Relaxed structures: amorphous La61Si39 oxide

A learned potential made each cell by melting and quenching, and set its density. DFT then relaxed only the atoms.

A cell of the glass (La18O51Si12), relaxed in r2SCAN:
81
Lattice="10.6746 0 0 0 10.6746 0 0 0 10.6746" pbc="T T T"
La 6.265 0.977 0.105
O 3.951 2.83 0.13
O 4.765 5.328 0.603
Si 2.446 3.019 0.823
O 1.755 1.592 0.918
O 0.489 9.589 0.904
La 9.866 0.841 1.148
O 7.788 4.863 1.266
O 1.569 6.163 1.513
O 3.901 8.211 1.534
O 7.961 9.942 1.588
O 9.674 3.258 1.773
La 7.674 7.563 1.82
O 4.777 0.18 2.011
O 7.298 2.148 2.009
Si 8.09 3.553 2.146
O 2.59 3.669 2.329
La 1.287 8.391 2.561
Si 4.42 9.37 2.604
La 3.877 5.786 2.7
O 9.801 6.981 3.04
La 0.282 4.773 3.155
O 6.221 6.254 3.224
O 5.788 8.865 3.332
La 7.427 0.082 3.722
O 9.594 0.989 3.696
O 7.911 4.105 3.728
O 3.205 9.475 3.708
La 3.7 1.824 3.803
O 5.17 3.984 3.902
O 1.517 0.999 4.12
Si 6.487 4.909 4.068
O 1.887 6.152 4.18
O 8.127 8.347 4.522
Si 9.604 7.665 4.562
O 0.114 8.779 4.64
Si 0.088 1.518 4.686
O 10.652 3.16 4.879
O 5.663 1.117 5.086
O 4.068 6.275 5.436
O 6.685 5.411 5.597
La 5.913 7.839 5.569
Si 2.445 6.237 5.732
O 9.774 6.462 5.653
O 3.287 2.627 5.872
La 1.936 9.836 5.983
O 0.114 0.963 6.246
La 8.757 4.314 6.245
O 7.794 0.349 6.284
Si 6.505 1.301 6.471
O 1.952 7.572 6.464
La 4.735 4.171 6.615
O 6.868 2.856 6.74
O 2.077 5.005 6.704
O 4.393 9.396 6.684
La 1.42 2.73 7.498
O 2.977 0.569 7.845
O 5.67 0.821 7.839
O 10.039 3.671 7.931
O 6.12 7.345 7.875
Si 4.405 10.443 7.908
La 0.126 7.077 8.006
La 9.4 0.033 8.081
O 0.677 9.303 8.117
O 8.206 5.754 8.333
O 8.648 8.332 8.342
Si 7.531 7.207 8.701
O 4.437 4.741 8.852
O 0.441 1.214 9.203
O 4.469 9.775 9.406
O 2.143 6.741 9.655
La 4.506 7.232 9.7
La 8.747 3.996 9.854
La 1.948 10.408 9.918
O 8.377 1.25 9.989
O 6.337 3.305 10.067
Si 4.934 4.073 10.242
O 10.432 5.842 10.186
O 6.99 7.318 10.252
O 1.703 4.128 10.52
Si 1.304 5.749 10.631

A cell of the glass (La18O49Si11), relaxed in r2SCAN:
78
Lattice="10.5578 0 0 0 10.5578 0 0 0 10.5578" pbc="T T T"
O 7.801 4.308 0.346
O 1.698 2.991 0.606
O 0.532 0.616 0.844
Si 6.587 5.249 0.841
La 7.155 8.795 0.798
O 3.271 9.994 0.792
O 4.453 2.089 1.449
La 9.731 5.362 1.511
O 7.387 6.53 1.481
O 4.86 8.061 1.464
O 7.17 1.735 1.608
Si 0.686 2.131 1.552
O 9.811 2.893 1.604
O 1.781 7.666 1.858
Si 4.17 9.422 1.994
O 5.7 4.675 2.072
Si 5.714 1.488 2.246
O 9.129 9.677 2.301
O 5.523 10.394 2.258
La 3.472 3.846 2.735
O 1.28 5.226 2.772
O 1.285 1.823 3.041
Si 2.067 6.638 3.082
La 1.025 9.68 3.263
O 3.452 9.45 3.446
O 3.583 6.146 3.455
O 7.121 8.488 3.494
O 8.784 5.085 3.557
La 8.176 2.691 3.651
Si 8.45 9.4 3.728
O 5.774 2.025 3.78
La 6.46 6.295 3.911
O 1.478 7.354 4.455
O 7.929 0.165 4.561
O 9.588 8.732 4.679
La 5.485 9.844 4.905
O 3.508 3.761 5.107
La 9.95 6.423 5.528
O 0.833 0.121 5.65
La 1.495 2.487 5.601
O 5.127 7.579 5.6
O 3.884 0.782 5.72
O 9.513 2.386 5.793
O 7.231 3.67 5.774
O 7.77 6.599 5.844
La 3.203 6.164 6.025
O 1.069 4.941 6.532
La 5.052 2.605 6.571
La 9.169 10.402 6.699
Si 8.353 3.031 6.788
La 2.537 9.905 7.037
O 6.69 9.582 7.225
O 7.526 1.778 7.472
O 4.903 5.177 7.564
O 9.978 8.12 7.616
La 6.558 7.053 7.651
O 2.183 2.451 7.831
O 2.835 7.746 7.777
O 9.043 3.856 8.001
O 4.58 0.363 8.274
Si 5.862 9.981 8.6
La 0.917 4.288 8.697
O 9.794 0.757 9.058
Si 4.615 4.725 9.119
O 4.996 3.151 9.164
Si 9.757 7.693 9.178
O 5.349 8.557 9.241
O 1.698 10.252 9.2
O 8.16 7.568 9.462
O 3.123 5.184 9.561
O 0.01 6.367 9.701
O 6.791 0.081 9.762
La 7.928 2.173 9.898
Si 0.265 10.434 9.938
La 3.311 1.51 9.986
O 5.658 5.627 10.067
La 3.113 7.779 10.103
O 10.238 8.932 10.201

A cell of the glass (La18O51Si12), relaxed in r2SCAN:
81
Lattice="10.6746 0 0 0 10.6746 0 0 0 10.6746" pbc="T T T"
O 7.726 7.131 0.1
O 2.812 1.949 0.205
La 2.79 4.488 0.249
O 5.037 4.729 0.211
Si 9.21 7.86 0.2
O 8.018 1.431 0.281
Si 3.901 0.795 0.426
O 5.448 1.433 0.647
O 0.134 3.814 0.572
O 9.145 9.434 0.602
Si 6.843 0.462 0.762
O 4.788 8.398 0.79
La 2.143 8.17 1.103
O 10.17 7.071 1.244
La 5.795 6.38 1.512
O 3.446 10.634 1.741
O 7.301 4.281 1.815
La 1.05 1.01 1.906
O 2.988 6.128 2.111
O 6.853 10.517 2.222
La 9.528 4.873 2.316
O 0.872 9.511 2.634
La 8.944 9.175 3.032
O 10.287 2.64 3.092
O 3.526 3.271 3.156
O 7.464 7.192 3.244
La 4.945 9.959 3.643
La 6.207 3.303 3.675
O 5.388 5.808 3.958
O 2.14 1.026 4.076
O 9.981 0.34 4.234
O 0.201 5.467 4.163
La 2.851 5.414 4.301
Si 9.664 1.92 4.418
Si 3.227 2.194 4.351
Si 6.84 6.379 4.5
O 4.667 1.41 4.638
O 8.072 2.281 4.589
O 7.284 9.693 4.643
O 3.371 8.585 4.662
O 7.717 5.065 4.809
O 10.111 7.961 4.848
La 1.193 9.59 5.059
Si 10.591 6.496 5.388
O 2.791 3.109 5.619
O 10.261 2.516 5.836
O 6.635 7.4 5.839
O 1.456 6.714 5.998
O 5.789 3.44 6.123
Si 6.943 9.089 6.06
O 5.453 9.705 6.361
La 8.29 3.617 6.719
O 4.144 5.542 6.702
O 9.678 5.988 6.668
La 4.01 7.854 6.863
La 5.127 1.303 7.239
Si 5.1 4.381 7.293
O 7.906 9.181 7.336
La 1.357 2.388 7.359
O 0.343 0.007 7.576
O 2.053 8.728 7.726
O 2.796 0.561 7.777
O 6.46 4.97 8.044
O 7.257 1.833 8.113
O 4.392 3.331 8.321
La 0.827 6.656 8.366
La 7.692 6.959 8.35
Si 1.679 10.168 8.416
O 0.985 4.286 8.846
O 5.424 8.112 8.856
La 8.991 0.142 9.003
O 10.19 2.216 9.084
O 8.973 4.538 9.321
O 9.702 7.844 9.3
Si 10.342 3.715 9.694
O 4.213 10.391 9.861
O 1.379 10.03 9.998
La 6.792 3.434 10.145
O 2.267 6.608 10.068
Si 5.262 9.121 10.095
O 6.667 9.982 10.257

A cell of the glass (La18O49Si11), relaxed in r2SCAN:
78
Lattice="10.5578 0 0 0 10.5578 0 0 0 10.5578" pbc="T T T"
La 4.946 1.078 0.194
O 10.369 6.5 0.369
O 6.449 2.921 0.633
O 8.231 8.219 0.721
Si 6.69 8.808 0.7
La 1.909 4.661 0.916
O 2.735 2.219 1.136
La 5.691 5.471 1.061
Si 9.147 6.931 1.336
O 5.661 7.831 1.464
O 6.724 10.221 1.507
O 8.222 5.618 1.609
O 0.966 0.393 1.725
O 3.456 10.336 1.742
La 9.141 0.11 2.22
Si 2.419 1.025 2.182
O 3.836 4.705 2.154
Si 6.628 2.631 2.257
La 1.598 8.553 2.458
O 8.181 2.271 2.567
O 9.783 7.664 2.641
O 5.443 1.635 2.731
O 0.445 4.283 2.81
O 6.331 4.047 3
O 1.879 6.466 3.406
La 5.151 9.697 3.482
O 2.607 1.384 3.751
La 8.591 4.419 3.882
Si 1.057 5.19 4.004
O 0.153 9.722 4.02
O 7.85 9.836 4.062
La 4.187 3.383 4.163
O 3.008 8.913 4.254
O 7.463 6.403 4.572
O 10.394 5.743 4.929
O 2.119 4.486 5.033
La 9.489 7.961 5.039
O 5.349 7.8 5.425
O 5.865 0.128 5.511
Si 7.437 10.367 5.523
O 5.073 5.262 5.625
Si 6.222 6.432 5.583
La 1.555 0.024 5.69
O 9.634 3.159 5.697
La 2.926 6.981 5.696
O 7.06 3.277 5.753
O 8.405 0.947 6.173
Si 8.338 2.563 6.443
O 0.969 8.245 6.425
O 7.743 9.171 6.585
O 4.001 2.631 6.686
O 6.917 6.271 7.103
O 3.53 10.496 7.122
La 0.774 3.814 7.188
O 0.867 1.53 7.421
La 5.432 9.112 7.511
Si 4.069 1.363 7.7
La 5.813 3.944 7.699
O 2.189 5.683 7.859
O 9.495 5.44 7.965
O 4.048 7.36 8.027
O 8.215 2.757 8.054
O 5.61 1.165 8.281
Si 8.105 6.228 8.296
O 8.58 7.729 8.609
La 0.45 7.407 8.766
La 8.589 10.253 8.773
Si 3.344 6.203 8.925
O 3.327 1.681 9.118
O 0.109 9.625 9.229
O 4.347 5.026 9.432
O 7.282 5.335 9.402
La 1.1 1.17 9.772
O 0.56 3.499 9.772
O 6.303 9.302 9.752
La 8.855 3.587 10.233
O 2.525 6.759 10.22
O 9.197 1.197 10.471

A cell of the glass (La18O51Si12), relaxed in r2SCAN:
81
Lattice="10.6746 0 0 0 10.6746 0 0 0 10.6746" pbc="T T T"
La 6.685 0.413 0.03
O 2.347 8.489 0.006
O 1.674 1.174 0.187
Si 10.116 6.108 0.172
Si 0.066 0.887 0.292
O 7.727 2.614 0.587
O 4.2 3.581 0.871
La 1.461 3.639 1.017
O 7.338 8.885 1.06
O 10.486 10.19 1.069
O 4.844 0.928 1.446
O 10.182 2.118 1.392
O 10.589 6.001 1.696
O 4.738 8.798 1.801
Si 4.269 2.336 1.927
Si 8.606 2.364 1.936
La 2.644 10.218 1.924
La 3.698 6.662 1.952
Si 6.274 8.375 2.203
O 6.22 6.742 2.255
O 2.735 2.06 2.391
O 7.988 0.954 2.498
O 2.188 4.805 2.796
La 9.211 9.612 2.943
O 8.61 3.574 3.003
O 5.058 2.876 3.23
O 2.233 7.925 3.402
O 6.815 9.153 3.538
La 6.587 4.728 3.574
O 0.842 10.455 3.779
La 0.718 6.237 3.854
O 4.475 5.808 4.048
O 3.81 0.095 4.17
La 6.071 0.647 4.267
O 9.558 7.812 4.521
O 0.561 2.388 4.622
La 2.842 2.992 4.621
Si 0.302 0.808 4.914
O 9.365 0.603 5.126
O 6.842 2.864 5.153
La 2.666 9.365 5.416
Si 4.02 5.975 5.572
O 7.534 6.378 5.617
La 9.088 3.171 5.771
O 2.587 5.208 5.75
Si 9.074 7.072 5.894
O 10.116 5.783 5.994
O 1.038 0.372 6.32
O 5.282 5.14 6.326
O 3.898 7.416 6.256
O 5.863 0.134 6.653
O 3.432 2.36 6.691
Si 6.698 5.785 6.94
O 8.982 8.013 7.198
La 5.778 2.688 7.308
O 7.639 4.592 7.443
O 10.645 3.305 7.561
O 8.094 1.965 7.685
O 3.534 9.908 7.67
La 9.424 10.622 7.673
La 1.257 5.05 7.797
O 6.254 6.832 8.044
Si 5.057 10.425 8.001
La 2.197 1.282 8.375
O 1.677 7.348 8.424
La 4.035 7.629 8.741
O 0.73 9.79 8.919
O 4.906 1.073 8.952
O 5.658 9.302 9.035
O 5.515 3.97 9.239
La 8.802 3.511 9.311
O 2.762 3.625 9.382
O 8.212 10.053 9.409
La 7.836 7.861 9.476
O 10.133 1.432 9.582
Si 1.118 8.385 9.589
Si 4.163 4.227 10.007
O 0.226 4.923 10.015
O 10.445 7.599 10.206
O 3.851 5.804 10.323
O 8.57 5.829 10.505

A cell of the glass (La18O49Si11), relaxed in r2SCAN:
78
Lattice="10.5578 0 0 0 10.5578 0 0 0 10.5578" pbc="T T T"
Si 4.611 2.928 0.099
O 1.628 8.221 0.151
O 9.233 6.851 0.317
O 4.654 7.877 0.401
O 1.845 5.056 0.511
O 9.578 2.491 0.743
La 3.221 10.137 0.708
O 3.517 1.978 0.758
La 7.903 3.925 1.13
O 5.248 3.887 1.266
O 1.175 0.588 1.385
La 1.189 3.004 1.447
O 7.145 8.055 1.419
Si 8.752 7.751 1.523
Si 5.557 8.186 1.71
La 2.653 6.741 1.882
O 9.423 9.2 1.859
O 5.367 9.768 2.181
O 9.808 4.398 2.815
O 2.649 9.036 2.82
Si 5.016 4.219 2.859
O 8.8 6.857 2.924
O 5.012 7.289 2.942
O 3.481 4.645 3.082
O 6.451 4.894 3.133
La 7.653 10.287 3.133
O 7.552 2.173 3.274
Si 9.945 5.841 3.514
O 0.841 6.538 3.467
La 0.913 10.436 3.649
O 1.052 2.375 3.734
O 5.078 2.82 3.803
La 4.389 9.259 4.416
Si 6.523 2.442 4.492
O 9.296 0.547 4.701
O 6.948 8.784 4.677
La 9.61 2.886 4.864
La 6.944 6.418 4.854
O 2.805 0.494 5.001
La 2.892 2.992 5.035
O 9.548 5.708 5.101
O 6.147 0.97 5.222
O 7.217 3.33 5.633
O 4.922 5.029 5.628
O 3.482 7.372 5.648
La 1.016 7.082 5.847
O 0.619 9.286 5.926
O 2.385 5.091 6.317
Si 3.811 5.933 6.338
O 0.912 2.355 6.544
Si 5.442 0.858 6.74
O 4.778 9.949 6.81
O 4.369 2.048 6.898
La 8.93 10.042 6.912
O 7.042 6.075 7.142
La 2.242 0.21 7.238
La 6.05 4.123 7.827
O 6.638 0.992 7.882
O 4.188 6.119 7.915
O 9.494 1.512 8.032
Si 0.133 2.611 8.004
O 10.307 4.192 8.064
O 7.767 8.535 8.107
O 0.872 6.999 8.338
La 5.39 8.201 8.519
O 2.839 8.868 8.523
La 8.845 6.285 8.63
O 0.38 9.588 8.714
La 2.1 4.821 8.886
Si 1.399 8.351 9.122
O 1.248 2.265 9.151
O 4.157 3.793 9.396
Si 6.373 0.731 9.551
O 7.475 4.737 9.585
O 5.058 10.372 9.599
O 6.023 2.221 10.148
O 7.627 0.184 10.338
La 9.921 0.371 10.446
